Computed properties of Ba4PoI4 (C2/m)

The starting structure is a guess, made by putting other elements into another crystal's structure, with its cell estimated from like compounds, by learned potentials and a fit to DFT's volumes.

How was it computed?
We optimised the atoms and lattice with plane-wave r2SCAN in our DFT code, keeping the symmetry. For comparison we relaxed it with PBEsol (our DFT code).

Computing times, on virtual CPUs of a shared AMD EPYC server
Method | k-points | One run
r2SCAN (our DFT code) | 7×7×7 | 91 s on 4 CPUs
r2SCAN (VASP) | 7×7×7 | not given
PBEsol (our DFT code) | 7×7×7 | 2.8 min on 2 CPUs
r2SCAN+SOC (our DFT code) | 7×7×7 | 2.4 min on 12 CPUs
HSE06 (our DFT code) | 7×7×7 | 2 min on 16 CPUs
One run is the wall time to compute the 9-atom cell from scratch, at fixed geometry with those k-points, plus any analysis of its bands, orbitals and charges, which differs between methods.

The formation energy's elemental references include the I2 molecule. Spin-orbit coupling splits the 6p bands of Po by 2 eV or more, so the gaps, masses and densities of states of a method without it are rough. The density of states is a broadened average over interpolated bands, and can be 20% or more from the value at the Fermi level itself.

Where are the atoms?
The crystal is monoclinic (C2/m). Its primitive cell in JSON:
{"lattice_angstrom": [[0.0, -4.9977, 0.0], [-8.0859, 2.4988, 0.0988], [-2.1127, 2.4988, -10.5829]], "species": ["I", "I", "I", "I", "Ba", "Ba", "Ba", "Ba", "Po"], "fractional": [[0.8104, 0.4055, 0.2154], [0.1896, 0.5945, 0.7846], [0.6002, 0.8014, 0.3991], [0.3998, 0.1986, 0.6009], [0.8016, 0.8991, 0.704], [0.1984, 0.1009, 0.296], [0.6034, 0.2978, 0.909], [0.3966, 0.7022, 0.091], [0.0, 0.0, 0.0]]}

What does the calculation predict?
Formation energy (eV/atom): r2SCAN gives −1.899, PBEsol gives −1.707
Volume per atom (Å³): r2SCAN gives 47.63, PBEsol gives 44.72
Density of states at E_F (states/eV per atom): r2SCAN gives 0.44, PBEsol gives 0.43

It has no band gap in r2SCAN, and the states at the Fermi level are mainly Ba d. It has none in HSE06 either. OFR2 in the program VASP has no result, as it failed a test of convergence.

What is known of its stability?
At 0 K, PBEsol finds no imaginary vibration at the zone centre.